Relaxed structures: In0.125Ga0.875As/In0.5625Al0.25Ga0.1875P on In0.125Ga0.875As(001)

Each layer is strained to the substrate's lattice, and an alloy is one quasirandom cell.

A superlattice of the two layers (Al6As24Ga24In18P24), relaxed in r2SCAN:
96
Lattice="8.0681 0 0 0 8.0681 0 0 0 34.1459" pbc="T T T"
Ga 0.001 4.083 0.68
In 0.008 8.038 0.682
Ga 4.031 8.03 0.749
Ga 4.031 4.07 0.759
As 6.07 4.135 2.098
As 1.999 4.063 2.152
As 5.976 7.973 2.176
As 2.093 8.054 2.231
Ga 2.026 2.038 3.584
In 6.048 2.04 3.609
Ga 2.024 6.041 3.617
Ga 6.045 6.036 3.618
As 4.034 6.039 5.029
As 0.002 6.052 5.018
As 0.1 2.018 5.083
As 3.939 2.028 5.093
Ga 0.021 4.048 6.446
Ga 4.02 4.047 6.446
Ga 0.019 8.056 6.448
Ga 4.018 8.055 6.449
As 6.056 0.002 7.84
As 2.03 4.048 7.846
As 6.044 4.033 7.819
As 2.016 8.057 7.866
Ga 2.028 2.032 9.24
Ga 6.044 2.031 9.238
Ga 2.027 6.039 9.24
Ga 6.043 6.038 9.237
As 0.004 2.102 10.615
As 0.015 5.969 10.601
As 4.021 6.054 10.644
As 4.035 2.013 10.66
Ga 4.021 4.043 12.045
Ga 0.028 4.046 12.091
In 0.029 8.061 12.123
Ga 4.017 8.057 12.064
As 6.033 4.116 13.421
As 2.054 4.024 13.52
As 5.935 7.98 13.528
As 2.145 0.015 13.625
Ga 5.988 6.017 14.943
Ga 2.098 2.046 15.011
In 5.991 2.046 14.974
Ga 2.082 6.027 14.956
As 8.064 6.03 16.23
As 0.088 2.034 16.367
As 4.038 6.019 16.454
As 3.97 2.038 16.598
In 8.062 4.079 17.938
Al 4.033 8.022 17.9
In 8.061 8.02 17.877
Al 4.031 4.072 17.956
P 2.121 4.055 19.322
P 2.111 8.038 19.255
P 5.952 7.97 19.3
P 5.94 4.13 19.363
Ga 5.997 6.075 20.736
In 2.069 1.988 20.772
In 6 1.992 20.761
In 2.06 6.074 20.82
P 7.936 6.057 22.098
P 8.065 2.017 22.208
P 4.163 6.154 22.236
P 4.038 1.909 22.351
In 4.072 4.068 23.671
In 8.016 4.073 23.673
Al 4.074 8.029 23.683
In 8.021 8.034 23.676
P 2.121 7.952 25.024
P 5.937 0 25.148
P 2.022 4.139 25.122
P 6.032 4.03 25.246
In 2.075 1.987 26.474
Al 6.004 1.992 26.486
Ga 2.065 6.072 26.462
Ga 6.005 6.072 26.476
P 0 6.081 27.67
P 7.961 1.989 27.771
P 4.036 6.064 27.859
P 4.157 2.002 27.969
Al 4.067 4.065 29.192
In 8.017 4.07 29.193
Al 4.069 8.035 29.246
In 8.02 8.033 29.257
P 2.121 4.024 30.499
P 2.117 0.012 30.568
P 5.925 4.15 30.65
P 5.937 7.954 30.715
In 2.067 6.025 32.02
In 2.08 2.047 32.065
In 5.989 2.044 32.076
Ga 5.983 6.025 32.102
P 7.991 5.956 33.377
P 0.004 2.129 33.499
P 4.09 6.043 33.551
P 4.031 2.021 33.675
